Relaxed crystal structures

Pd5AuTe (P4/mmm), relaxed in r2SCAN:
{"group": "P4/mmm", "cell": {"a": 4.022, "c": 7.451}, "sites": [["Pd", "1a", 0, 0, 0], ["Pd", "4i", 0, 0.5, 0.2676], ["Au", "1c", 0.5, 0.5, 0], ["Te", "1b", 0, 0, 0.5]]}

YPd5Se (P4/mmm), relaxed in r2SCAN:
{"group": "P4/mmm", "cell": {"a": 4.117, "c": 7.156}, "sites": [["Pd", "1a", 0, 0, 0], ["Pd", "4i", 0, 0.5, 0.2855], ["Y", "1c", 0.5, 0.5, 0], ["Se", "1b", 0, 0, 0.5]]}
